Relaxed structures from a DFT study of these cases:
- a single Ir adatom on Ta(110)
- a 2-atom Ir cluster on Ta(110)
- a 3-atom Ir cluster on Ta(110)
- a 4-atom Ir cluster on Ta(110)
- a 5-atom Ir cluster on Ta(110)
- a 6-atom Ir cluster on Ta(110)

They can include metastable forms and reference structures, such as a clean host or a free molecule. Learned potentials proposed many of the starting structures, and made any amorphous part.

A slab (IrTa96), relaxed in r2SCAN+rVV10 with the first 48 atoms held:
97
Lattice="11.4114 -8.0691 0 7.6076 10.7588 0 0 0 25.5" pbc="T T F"
Ta 7.608 -5.379 2
Ta 10.46 -5.379 2
Ta 3.804 -2.69 2
Ta 6.657 -2.69 2
Ta 9.51 -2.69 2
Ta 12.362 -2.69 2
Ta 0 0 2
Ta 2.853 0 2
Ta 5.706 0 2
Ta 8.559 0 2
Ta 11.411 0 2
Ta 14.264 0 2
Ta 1.902 2.69 2
Ta 4.755 2.69 2
Ta 7.608 2.69 2
Ta 10.46 2.69 2
Ta 13.313 2.69 2
Ta 16.166 2.69 2
Ta 3.804 5.379 2
Ta 6.657 5.379 2
Ta 9.51 5.379 2
Ta 12.362 5.379 2
Ta 5.706 8.069 2
Ta 8.559 8.069 2
Ta 9.51 -6.724 4.329
Ta 5.706 -4.035 4.329
Ta 8.559 -4.035 4.329
Ta 11.411 -4.035 4.329
Ta 1.902 -1.345 4.329
Ta 4.755 -1.345 4.329
Ta 7.608 -1.345 4.329
Ta 10.46 -1.345 4.329
Ta 13.313 -1.345 4.329
Ta 0.951 1.345 4.329
Ta 3.804 1.345 4.329
Ta 6.657 1.345 4.329
Ta 9.51 1.345 4.329
Ta 12.362 1.345 4.329
Ta 15.215 1.345 4.329
Ta 2.853 4.035 4.329
Ta 5.706 4.035 4.329
Ta 8.559 4.035 4.329
Ta 11.411 4.035 4.329
Ta 14.264 4.035 4.329
Ta 4.755 6.724 4.329
Ta 7.608 6.724 4.329
Ta 10.46 6.724 4.329
Ta 6.657 9.414 4.329
Ta 7.611 -5.375 6.647
Ta 9.506 -2.695 6.647
Ta 12.36 -2.691 6.647
Ta 15.211 -2.687 6.641
Ta 2.853 0 6.605
Ta 8.559 -0.003 6.647
Ta 11.411 -0.001 6.638
Ta 14.265 0 6.632
Ta 17.114 0.003 6.641
Ta 4.776 2.719 6.598
Ta 7.611 2.687 6.641
Ta 10.46 2.69 6.632
Ta 13.314 2.69 6.638
Ta 16.167 2.692 6.647
Ta 6.657 5.379 6.643
Ta 9.514 5.377 6.641
Ta 12.365 5.381 6.647
Ta 8.538 8.04 6.598
Ta 10.47 -5.386 6.664
Ta 3.802 -2.684 6.666
Ta 6.647 -2.683 6.665
Ta 0.006 0 6.666
Ta 5.7 0 6.666
Ta 1.904 2.684 6.666
Ta 9.491 -6.711 8.896
Ta 5.725 -4.048 8.896
Ta 8.559 -4.035 8.892
Ta 11.393 -4.022 8.895
Ta 14.227 -3.993 8.893
Ta 7.627 -1.358 8.895
Ta 10.468 -1.335 8.868
Ta 13.318 -1.334 8.873
Ta 6.709 1.323 8.893
Ta 12.363 1.345 8.875
Ta 15.207 1.337 8.873
Ta 3.847 1.406 8.855
Ta 9.519 1.353 8.873
Ta 18.016 1.367 8.893
Ta 5.703 4.03 8.867
Ta 8.558 4.035 8.87
Ta 11.407 4.024 8.873
Ta 14.257 4.024 8.868
Ta 4.756 6.724 8.87
Ta 7.611 6.729 8.867
Ta 10.499 6.683 8.893
Ta 9.466 9.353 8.855
Ta 4.732 -1.329 8.983
Ta 0.974 1.329 8.982
Ir 2.854 0 10.594

A slab (IrTa96), relaxed in RPBE with the first 48 atoms held:
97
Lattice="11.5673 -8.1793 0 7.7115 10.9058 0 0 0 25.8483" pbc="T T F"
Ta 7.712 -5.453 2.027
Ta 10.603 -5.452 2.027
Ta 3.856 -2.727 2.027
Ta 6.748 -2.727 2.027
Ta 9.64 -2.727 2.027
Ta 12.531 -2.727 2.027
Ta 0 0 2.027
Ta 2.892 0 2.027
Ta 5.784 0 2.027
Ta 8.676 0 2.027
Ta 11.567 0 2.027
Ta 14.459 0 2.027
Ta 1.928 2.727 2.027
Ta 4.82 2.727 2.027
Ta 7.712 2.727 2.027
Ta 10.603 2.727 2.027
Ta 13.495 2.727 2.027
Ta 16.387 2.727 2.027
Ta 3.856 5.452 2.027
Ta 6.748 5.452 2.027
Ta 9.64 5.452 2.027
Ta 12.531 5.452 2.027
Ta 5.784 8.179 2.027
Ta 8.676 8.179 2.027
Ta 9.64 -6.816 4.388
Ta 5.784 -4.09 4.388
Ta 8.676 -4.09 4.388
Ta 11.567 -4.09 4.388
Ta 1.928 -1.363 4.388
Ta 4.82 -1.363 4.388
Ta 7.712 -1.363 4.388
Ta 10.603 -1.363 4.388
Ta 13.495 -1.363 4.388
Ta 0.964 1.363 4.388
Ta 3.856 1.363 4.388
Ta 6.748 1.363 4.388
Ta 9.64 1.363 4.388
Ta 12.531 1.363 4.388
Ta 15.423 1.363 4.388
Ta 2.892 4.09 4.388
Ta 5.784 4.09 4.388
Ta 8.676 4.09 4.388
Ta 11.567 4.09 4.388
Ta 14.459 4.09 4.388
Ta 4.82 6.816 4.388
Ta 7.712 6.816 4.388
Ta 10.603 6.816 4.388
Ta 6.748 9.542 4.388
Ta 7.715 -5.448 6.741
Ta 9.636 -2.732 6.741
Ta 12.529 -2.729 6.74
Ta 15.419 -2.724 6.734
Ta 2.892 0 6.702
Ta 8.674 -0.003 6.74
Ta 11.566 -0.001 6.731
Ta 14.459 0 6.726
Ta 17.347 0.003 6.734
Ta 7.716 2.723 6.734
Ta 10.604 2.726 6.726
Ta 13.496 2.728 6.731
Ta 16.388 2.729 6.74
Ta 4.84 2.756 6.691
Ta 6.748 5.453 6.733
Ta 9.644 5.45 6.734
Ta 12.534 5.455 6.74
Ta 8.655 8.15 6.691
Ta 10.613 -5.46 6.756
Ta 3.853 -2.72 6.759
Ta 6.738 -2.72 6.756
Ta 0.007 0 6.759
Ta 5.777 0 6.759
Ta 1.931 2.72 6.759
Ta 9.629 -6.802 9.005
Ta 5.801 -4.094 9.005
Ta 8.675 -4.09 9.005
Ta 11.55 -4.085 9.006
Ta 14.423 -4.051 9.001
Ta 7.722 -1.378 9.005
Ta 10.608 -1.357 8.981
Ta 13.497 -1.352 8.986
Ta 16.386 -1.362 8.982
Ta 6.796 1.342 9
Ta 3.897 1.421 8.986
Ta 9.649 1.369 8.986
Ta 12.531 1.363 8.988
Ta 15.413 1.358 8.986
Ta 18.267 1.384 9.001
Ta 5.781 4.085 8.977
Ta 8.677 4.089 8.982
Ta 11.565 4.079 8.986
Ta 14.455 4.083 8.981
Ta 7.715 6.82 8.977
Ta 10.639 6.778 9.001
Ta 9.599 9.485 8.985
Ta 4.789 -1.342 9.1
Ta 0.994 1.342 9.1
Ir 2.892 0 10.753

A slab (IrTa96), relaxed in PBEsol with the first 48 atoms held:
97
Lattice="11.3674 -8.038 0 7.5783 10.7173 0 0 0 25.4016" pbc="T T F"
Ta 7.579 -5.358 1.992
Ta 10.42 -5.358 1.992
Ta 3.789 -2.68 1.992
Ta 6.631 -2.68 1.992
Ta 9.473 -2.68 1.992
Ta 12.314 -2.68 1.992
Ta 0 0 1.992
Ta 2.842 0 1.992
Ta 5.684 0 1.992
Ta 8.526 0 1.992
Ta 11.367 0 1.992
Ta 14.209 0 1.992
Ta 1.895 2.68 1.992
Ta 4.737 2.68 1.992
Ta 7.579 2.68 1.992
Ta 10.42 2.68 1.992
Ta 13.262 2.68 1.992
Ta 16.104 2.68 1.992
Ta 3.789 5.358 1.992
Ta 6.631 5.358 1.992
Ta 9.473 5.358 1.992
Ta 12.314 5.358 1.992
Ta 5.684 8.038 1.992
Ta 8.526 8.038 1.992
Ta 9.473 -6.698 4.312
Ta 5.684 -4.019 4.312
Ta 8.526 -4.019 4.312
Ta 11.367 -4.019 4.312
Ta 1.895 -1.34 4.312
Ta 4.737 -1.34 4.312
Ta 7.579 -1.34 4.312
Ta 10.42 -1.34 4.312
Ta 13.262 -1.34 4.312
Ta 0.947 1.34 4.312
Ta 3.789 1.34 4.312
Ta 6.631 1.34 4.312
Ta 9.473 1.34 4.312
Ta 12.314 1.34 4.312
Ta 15.156 1.34 4.312
Ta 2.842 4.019 4.312
Ta 5.684 4.019 4.312
Ta 8.526 4.019 4.312
Ta 11.367 4.019 4.312
Ta 14.209 4.019 4.312
Ta 4.737 6.698 4.312
Ta 7.579 6.698 4.312
Ta 10.42 6.698 4.312
Ta 6.631 9.378 4.312
Ta 7.582 -5.353 6.621
Ta 10.429 -5.365 6.639
Ta 3.79 -2.673 6.64
Ta 6.622 -2.673 6.639
Ta 9.469 -2.685 6.621
Ta 12.312 -2.68 6.62
Ta 15.152 -2.677 6.614
Ta 0.006 0.003 6.64
Ta 2.842 0 6.586
Ta 5.678 -0.003 6.64
Ta 8.526 -0.003 6.62
Ta 11.366 -0.001 6.613
Ta 14.209 0 6.607
Ta 17.047 0.004 6.614
Ta 1.894 2.673 6.64
Ta 4.757 2.708 6.574
Ta 7.582 2.676 6.614
Ta 10.421 2.679 6.607
Ta 13.263 2.681 6.613
Ta 16.104 2.683 6.62
Ta 6.631 5.359 6.612
Ta 9.478 5.357 6.614
Ta 12.318 5.36 6.62
Ta 8.505 8.009 6.574
Ta 14.173 -3.98 8.85
Ta 10.424 -1.335 8.833
Ta 13.263 -1.33 8.836
Ta 16.102 -1.339 8.829
Ta 6.68 1.318 8.85
Ta 9.482 1.344 8.836
Ta 12.315 1.34 8.838
Ta 15.148 1.335 8.836
Ta 3.834 1.403 8.826
Ta 17.949 1.361 8.85
Ta 5.683 4.018 8.828
Ta 8.527 4.018 8.829
Ta 11.366 4.009 8.836
Ta 14.206 4.014 8.833
Ta 7.579 6.699 8.828
Ta 10.457 6.66 8.85
Ta 9.428 9.314 8.826
Ta 9.458 -6.686 8.857
Ta 5.701 -4.029 8.857
Ta 8.525 -4.019 8.854
Ta 11.351 -4.009 8.857
Ta 7.593 -1.352 8.857
Ta 4.711 -1.322 8.95
Ta 0.972 1.322 8.95
Ir 2.843 -0.001 10.565

A slab (Ir2Ta96), relaxed in r2SCAN+rVV10 with the first 48 atoms held:
98
Lattice="11.4114 -8.0691 0 7.6076 10.7588 0 0 0 25.5" pbc="T T F"
Ta 7.608 -5.379 2
Ta 10.46 -5.379 2
Ta 3.804 -2.69 2
Ta 6.657 -2.69 2
Ta 9.51 -2.69 2
Ta 12.362 -2.69 2
Ta 0 0 2
Ta 2.853 0 2
Ta 5.706 0 2
Ta 8.559 0 2
Ta 11.411 0 2
Ta 14.264 0 2
Ta 1.902 2.69 2
Ta 4.755 2.69 2
Ta 7.608 2.69 2
Ta 10.46 2.69 2
Ta 13.313 2.69 2
Ta 16.166 2.69 2
Ta 3.804 5.379 2
Ta 6.657 5.379 2
Ta 9.51 5.379 2
Ta 12.362 5.379 2
Ta 5.706 8.069 2
Ta 8.559 8.069 2
Ta 9.51 -6.724 4.329
Ta 5.706 -4.035 4.329
Ta 8.559 -4.035 4.329
Ta 11.411 -4.035 4.329
Ta 1.902 -1.345 4.329
Ta 4.755 -1.345 4.329
Ta 7.608 -1.345 4.329
Ta 10.46 -1.345 4.329
Ta 13.313 -1.345 4.329
Ta 0.951 1.345 4.329
Ta 3.804 1.345 4.329
Ta 6.657 1.345 4.329
Ta 9.51 1.345 4.329
Ta 12.362 1.345 4.329
Ta 15.215 1.345 4.329
Ta 2.853 4.035 4.329
Ta 5.706 4.035 4.329
Ta 8.559 4.035 4.329
Ta 11.411 4.035 4.329
Ta 14.264 4.035 4.329
Ta 4.755 6.724 4.329
Ta 7.608 6.724 4.329
Ta 10.46 6.724 4.329
Ta 6.657 9.414 4.329
Ta 10.466 -5.379 6.617
Ta 13.328 -5.348 6.632
Ta 12.381 -2.651 6.594
Ta 8.553 0.001 6.647
Ta 11.404 0.003 6.632
Ta 14.261 0.002 6.637
Ta 4.752 2.68 6.643
Ta 7.605 2.689 6.63
Ta 10.463 2.689 6.629
Ta 13.316 2.698 6.642
Ta 16.152 2.657 6.629
Ta 19.013 2.689 6.615
Ta 3.809 5.377 6.636
Ta 6.665 5.376 6.633
Ta 9.516 5.378 6.647
Ta 5.688 8.03 6.593
Ta 7.624 -5.381 6.676
Ta 3.801 -2.681 6.68
Ta 6.66 -2.699 6.678
Ta 9.505 -2.699 6.669
Ta 2.837 0.003 6.677
Ta 5.702 -0.007 6.654
Ta 12.367 5.387 6.654
Ta 8.563 8.077 6.669
Ta 12.368 -6.668 8.923
Ta 11.453 -3.943 8.863
Ta 4.783 -1.354 8.923
Ta 7.589 -1.32 8.904
Ta 10.41 -1.295 8.891
Ta 13.309 -1.346 8.865
Ta 3.834 1.305 8.896
Ta 12.355 1.34 8.869
Ta 15.17 1.349 8.896
Ta 6.665 1.367 8.868
Ta 9.522 1.355 8.879
Ta 2.899 4.03 8.895
Ta 5.714 4.038 8.87
Ta 8.547 4.024 8.88
Ta 11.404 4.011 8.868
Ta 17.109 3.975 8.92
Ta 14.238 4.073 8.895
Ta 4.759 6.724 8.866
Ta 7.659 6.675 8.893
Ta 10.482 6.691 8.905
Ta 13.294 6.732 8.922
Ta 6.614 9.324 8.858
Ta 8.574 -4.053 9.022
Ta 1.894 -1.336 9.028
Ir 10.4 -5.268 10.639
Ir 7.718 10.605 10.64

A slab (Ir2Ta96, net moment 1.7 μB), relaxed in r2SCAN+rVV10 with the first 48 atoms held:
98
Lattice="11.4114 -8.0691 0 7.6076 10.7588 0 0 0 25.5" pbc="T T F"
Ta 7.608 -5.379 2
Ta 10.46 -5.379 2
Ta 3.804 -2.69 2
Ta 6.657 -2.69 2
Ta 9.51 -2.69 2
Ta 12.362 -2.69 2
Ta 0 0 2
Ta 2.853 0 2
Ta 5.706 0 2
Ta 8.559 0 2
Ta 11.411 0 2
Ta 14.264 0 2
Ta 1.902 2.69 2
Ta 4.755 2.69 2
Ta 7.608 2.69 2
Ta 10.46 2.69 2
Ta 13.313 2.69 2
Ta 16.166 2.69 2
Ta 3.804 5.379 2
Ta 6.657 5.379 2
Ta 9.51 5.379 2
Ta 12.362 5.379 2
Ta 5.706 8.069 2
Ta 8.559 8.069 2
Ta 9.51 -6.724 4.329
Ta 5.706 -4.035 4.329
Ta 8.559 -4.035 4.329
Ta 11.411 -4.035 4.329
Ta 1.902 -1.345 4.329
Ta 4.755 -1.345 4.329
Ta 7.608 -1.345 4.329
Ta 10.46 -1.345 4.329
Ta 13.313 -1.345 4.329
Ta 0.951 1.345 4.329
Ta 3.804 1.345 4.329
Ta 6.657 1.345 4.329
Ta 9.51 1.345 4.329
Ta 12.362 1.345 4.329
Ta 15.215 1.345 4.329
Ta 2.853 4.035 4.329
Ta 5.706 4.035 4.329
Ta 8.559 4.035 4.329
Ta 11.411 4.035 4.329
Ta 14.264 4.035 4.329
Ta 4.755 6.724 4.329
Ta 7.608 6.724 4.329
Ta 10.46 6.724 4.329
Ta 6.657 9.414 4.329
Ta 7.616 -5.368 6.643
Ta 9.501 -2.702 6.643
Ta 12.358 -2.694 6.638
Ta 15.207 -2.674 6.631
Ta 8.556 -0.006 6.638
Ta 11.407 -0.006 6.634
Ta 14.258 0.004 6.622
Ta 17.099 0.002 6.631
Ta 4.794 2.745 6.562
Ta 7.626 2.688 6.631
Ta 10.467 2.685 6.622
Ta 13.317 2.695 6.634
Ta 16.169 2.695 6.638
Ta 6.656 5.38 6.636
Ta 9.518 5.363 6.631
Ta 12.367 5.384 6.638
Ta 8.52 8.014 6.562
Ta 10.477 -5.391 6.668
Ta 6.641 -2.679 6.667
Ta 2.854 -0.001 6.679
Ta 5.7 0.01 6.689
Ta 1.914 2.688 6.689
Ta 11.401 8.071 6.689
Ta 7.613 10.749 6.689
Ta 3.964 1.564 8.834
Ta 9.356 9.19 8.835
Ta 8.558 -4.034 8.91
Ta 11.381 -4.007 8.888
Ta 14.224 -3.924 8.905
Ta 7.641 -1.364 8.887
Ta 10.458 -1.347 8.869
Ta 13.307 -1.324 8.869
Ta 16.157 -1.338 8.867
Ta 6.774 1.344 8.903
Ta 9.53 1.346 8.87
Ta 12.362 1.345 8.873
Ta 15.194 1.344 8.869
Ta 17.951 1.346 8.904
Ta 8.567 4.029 8.866
Ta 11.417 4.015 8.869
Ta 14.266 4.038 8.869
Ta 5.718 4.052 8.882
Ta 17.081 4.054 8.888
Ta 10.501 6.614 8.903
Ta 7.595 6.708 8.882
Ta 13.343 6.7 8.887
Ta 4.73 -1.327 8.976
Ta 0.975 1.328 8.977
Ir 2.834 0.015 10.402
Ir 2.665 0.161 12.734

A slab (Ir2Ta96), relaxed in RPBE with the first 48 atoms held:
98
Lattice="11.5673 -8.1793 0 7.7115 10.9058 0 0 0 25.8483" pbc="T T F"
Ta 7.712 -5.453 2.027
Ta 10.603 -5.452 2.027
Ta 3.856 -2.727 2.027
Ta 6.748 -2.727 2.027
Ta 9.64 -2.727 2.027
Ta 12.531 -2.727 2.027
Ta 0 0 2.027
Ta 2.892 0 2.027
Ta 5.784 0 2.027
Ta 8.676 0 2.027
Ta 11.567 0 2.027
Ta 14.459 0 2.027
Ta 1.928 2.727 2.027
Ta 4.82 2.727 2.027
Ta 7.712 2.727 2.027
Ta 10.603 2.727 2.027
Ta 13.495 2.727 2.027
Ta 16.387 2.727 2.027
Ta 3.856 5.452 2.027
Ta 6.748 5.452 2.027
Ta 9.64 5.452 2.027
Ta 12.531 5.452 2.027
Ta 5.784 8.179 2.027
Ta 8.676 8.179 2.027
Ta 9.64 -6.816 4.388
Ta 5.784 -4.09 4.388
Ta 8.676 -4.09 4.388
Ta 11.567 -4.09 4.388
Ta 1.928 -1.363 4.388
Ta 4.82 -1.363 4.388
Ta 7.712 -1.363 4.388
Ta 10.603 -1.363 4.388
Ta 13.495 -1.363 4.388
Ta 0.964 1.363 4.388
Ta 3.856 1.363 4.388
Ta 6.748 1.363 4.388
Ta 9.64 1.363 4.388
Ta 12.531 1.363 4.388
Ta 15.423 1.363 4.388
Ta 2.892 4.09 4.388
Ta 5.784 4.09 4.388
Ta 8.676 4.09 4.388
Ta 11.567 4.09 4.388
Ta 14.459 4.09 4.388
Ta 4.82 6.816 4.388
Ta 7.712 6.816 4.388
Ta 10.603 6.816 4.388
Ta 6.748 9.542 4.388
Ta 10.611 -5.454 6.711
Ta 13.507 -5.424 6.723
Ta 12.55 -2.691 6.686
Ta 5.78 -0.006 6.746
Ta 8.671 0.001 6.738
Ta 11.561 0.004 6.725
Ta 14.455 0.002 6.729
Ta 4.816 2.718 6.736
Ta 7.709 2.727 6.722
Ta 10.606 2.726 6.722
Ta 13.499 2.734 6.735
Ta 16.375 2.697 6.722
Ta 19.271 2.728 6.711
Ta 6.754 5.449 6.725
Ta 3.86 5.45 6.729
Ta 9.644 5.451 6.739
Ta 12.536 5.459 6.746
Ta 5.766 8.144 6.686
Ta 7.728 -5.455 6.765
Ta 3.852 -2.718 6.77
Ta 6.752 -2.735 6.769
Ta 9.637 -2.736 6.76
Ta 2.876 0.002 6.765
Ta 8.678 8.188 6.76
Ta 11.603 -4.004 8.984
Ta 4.844 -1.37 9.03
Ta 13.492 -1.368 8.974
Ta 7.694 -1.335 9.012
Ta 10.558 -1.314 8.998
Ta 3.876 1.326 9.002
Ta 6.755 1.386 8.98
Ta 9.65 1.373 8.99
Ta 12.524 1.359 8.98
Ta 15.386 1.369 9.002
Ta 2.93 4.083 9.001
Ta 5.791 4.093 8.981
Ta 8.664 4.079 8.991
Ta 11.56 4.066 8.98
Ta 14.439 4.126 9.001
Ta 4.824 6.821 8.974
Ta 7.757 6.767 8.998
Ta 10.622 6.784 9.012
Ta 13.475 6.823 9.029
Ta 6.713 9.459 8.983
Ta 12.528 -6.763 9.054
Ta 8.682 -4.101 9.136
Ta 1.926 -1.355 9.138
Ta 17.349 4.036 9.051
Ir 10.459 -5.274 10.794
Ir 7.878 10.709 10.796

A slab (Ir2Ta96), relaxed in PBEsol with the first 48 atoms held:
98
Lattice="11.3674 -8.038 0 7.5783 10.7173 0 0 0 25.4016" pbc="T T F"
Ta 7.579 -5.358 1.992
Ta 10.42 -5.358 1.992
Ta 3.789 -2.68 1.992
Ta 6.631 -2.68 1.992
Ta 9.473 -2.68 1.992
Ta 12.314 -2.68 1.992
Ta 0 0 1.992
Ta 2.842 0 1.992
Ta 5.684 0 1.992
Ta 8.526 0 1.992
Ta 11.367 0 1.992
Ta 14.209 0 1.992
Ta 1.895 2.68 1.992
Ta 4.737 2.68 1.992
Ta 7.579 2.68 1.992
Ta 10.42 2.68 1.992
Ta 13.262 2.68 1.992
Ta 16.104 2.68 1.992
Ta 3.789 5.358 1.992
Ta 6.631 5.358 1.992
Ta 9.473 5.358 1.992
Ta 12.314 5.358 1.992
Ta 5.684 8.038 1.992
Ta 8.526 8.038 1.992
Ta 9.473 -6.698 4.312
Ta 5.684 -4.019 4.312
Ta 8.526 -4.019 4.312
Ta 11.367 -4.019 4.312
Ta 1.895 -1.34 4.312
Ta 4.737 -1.34 4.312
Ta 7.579 -1.34 4.312
Ta 10.42 -1.34 4.312
Ta 13.262 -1.34 4.312
Ta 0.947 1.34 4.312
Ta 3.789 1.34 4.312
Ta 6.631 1.34 4.312
Ta 9.473 1.34 4.312
Ta 12.314 1.34 4.312
Ta 15.156 1.34 4.312
Ta 2.842 4.019 4.312
Ta 5.684 4.019 4.312
Ta 8.526 4.019 4.312
Ta 11.367 4.019 4.312
Ta 14.209 4.019 4.312
Ta 4.737 6.698 4.312
Ta 7.579 6.698 4.312
Ta 10.42 6.698 4.312
Ta 6.631 9.378 4.312
Ta 10.424 -5.359 6.594
Ta 13.277 -5.331 6.601
Ta 3.787 -2.67 6.649
Ta 6.633 -2.688 6.65
Ta 9.466 -2.689 6.642
Ta 12.331 -2.644 6.572
Ta 5.68 -0.009 6.628
Ta 8.52 -0.001 6.62
Ta 11.358 0.004 6.606
Ta 14.204 0.003 6.607
Ta 4.736 2.67 6.614
Ta 7.576 2.679 6.604
Ta 10.422 2.681 6.604
Ta 13.263 2.689 6.615
Ta 16.09 2.652 6.601
Ta 18.943 2.68 6.595
Ta 3.794 5.356 6.607
Ta 6.64 5.355 6.606
Ta 9.479 5.36 6.621
Ta 12.318 5.368 6.628
Ta 5.667 8.003 6.572
Ta 8.532 8.048 6.642
Ta 7.592 -5.359 6.651
Ta 2.828 0 6.65
Ta 11.409 -3.932 8.832
Ta 13.257 -1.334 8.824
Ta 9.481 1.347 8.839
Ta 12.306 1.34 8.829
Ta 15.112 1.344 8.846
Ta 6.641 1.354 8.831
Ta 2.886 4.015 8.847
Ta 5.692 4.019 8.828
Ta 8.517 4.012 8.839
Ta 11.355 4.005 8.831
Ta 4.742 6.693 8.825
Ta 6.59 9.29 8.835
Ta 12.33 -6.636 8.889
Ta 5.669 -4.009 8.877
Ta 4.75 -1.348 8.877
Ta 7.561 -1.322 8.863
Ta 10.375 -1.304 8.851
Ta 3.82 1.302 8.855
Ta 17.034 3.959 8.888
Ta 14.176 4.057 8.856
Ta 7.625 6.663 8.851
Ta 10.437 6.683 8.862
Ta 8.551 -4.039 8.993
Ta 1.867 -1.315 8.989
Ir 10.388 -5.275 10.615
Ir 7.596 10.646 10.614

A slab (Ir2Ta96, net moment 1.5 μB), relaxed in RPBE with the first 48 atoms held:
98
Lattice="11.5673 -8.1793 0 7.7115 10.9058 0 0 0 25.8483" pbc="T T F"
Ta 7.712 -5.453 2.027
Ta 10.603 -5.452 2.027
Ta 3.856 -2.727 2.027
Ta 6.748 -2.727 2.027
Ta 9.64 -2.727 2.027
Ta 12.531 -2.727 2.027
Ta 0 0 2.027
Ta 2.892 0 2.027
Ta 5.784 0 2.027
Ta 8.676 0 2.027
Ta 11.567 0 2.027
Ta 14.459 0 2.027
Ta 1.928 2.727 2.027
Ta 4.82 2.727 2.027
Ta 7.712 2.727 2.027
Ta 10.603 2.727 2.027
Ta 13.495 2.727 2.027
Ta 16.387 2.727 2.027
Ta 3.856 5.452 2.027
Ta 6.748 5.452 2.027
Ta 9.64 5.452 2.027
Ta 12.531 5.452 2.027
Ta 5.784 8.179 2.027
Ta 8.676 8.179 2.027
Ta 9.64 -6.816 4.388
Ta 5.784 -4.09 4.388
Ta 8.676 -4.09 4.388
Ta 11.567 -4.09 4.388
Ta 1.928 -1.363 4.388
Ta 4.82 -1.363 4.388
Ta 7.712 -1.363 4.388
Ta 10.603 -1.363 4.388
Ta 13.495 -1.363 4.388
Ta 0.964 1.363 4.388
Ta 3.856 1.363 4.388
Ta 6.748 1.363 4.388
Ta 9.64 1.363 4.388
Ta 12.531 1.363 4.388
Ta 15.423 1.363 4.388
Ta 2.892 4.09 4.388
Ta 5.784 4.09 4.388
Ta 8.676 4.09 4.388
Ta 11.567 4.09 4.388
Ta 14.459 4.09 4.388
Ta 4.82 6.816 4.388
Ta 7.712 6.816 4.388
Ta 10.603 6.816 4.388
Ta 6.748 9.542 4.388
Ta 7.719 -5.442 6.739
Ta 9.632 -2.737 6.739
Ta 12.528 -2.731 6.733
Ta 15.417 -2.714 6.726
Ta 2.892 0 6.741
Ta 8.672 -0.005 6.733
Ta 11.564 -0.005 6.729
Ta 14.454 0.004 6.718
Ta 17.337 0.002 6.726
Ta 7.726 2.724 6.725
Ta 10.609 2.723 6.719
Ta 13.499 2.731 6.729
Ta 16.391 2.731 6.733
Ta 4.852 2.771 6.665
Ta 9.646 5.44 6.726
Ta 6.748 5.453 6.729
Ta 12.534 5.458 6.733
Ta 8.644 8.135 6.665
Ta 10.618 -5.463 6.758
Ta 3.846 -2.721 6.779
Ta 6.733 -2.716 6.758
Ta 5.775 0.008 6.779
Ta 1.938 2.721 6.779
Ta 7.72 10.898 6.779
Ta 9.616 -6.799 8.998
Ta 5.808 -4.107 8.997
Ta 8.676 -4.09 9.022
Ta 11.543 -4.073 8.998
Ta 14.426 -3.995 9.007
Ta 7.736 -1.381 8.997
Ta 10.602 -1.365 8.982
Ta 16.381 -1.359 8.979
Ta 13.491 -1.344 8.983
Ta 6.848 1.363 9.006
Ta 9.659 1.365 8.983
Ta 12.531 1.363 8.989
Ta 15.403 1.361 8.983
Ta 18.214 1.364 9.007
Ta 3.983 1.542 8.968
Ta 5.788 4.097 8.989
Ta 8.681 4.085 8.978
Ta 11.572 4.07 8.983
Ta 14.46 4.092 8.982
Ta 10.637 6.722 9.006
Ta 7.706 6.809 8.989
Ta 9.513 9.363 8.969
Ta 4.78 -1.336 9.109
Ta 1.002 1.336 9.107
Ir 2.889 0.003 10.628
Ir 2.858 0.038 12.994
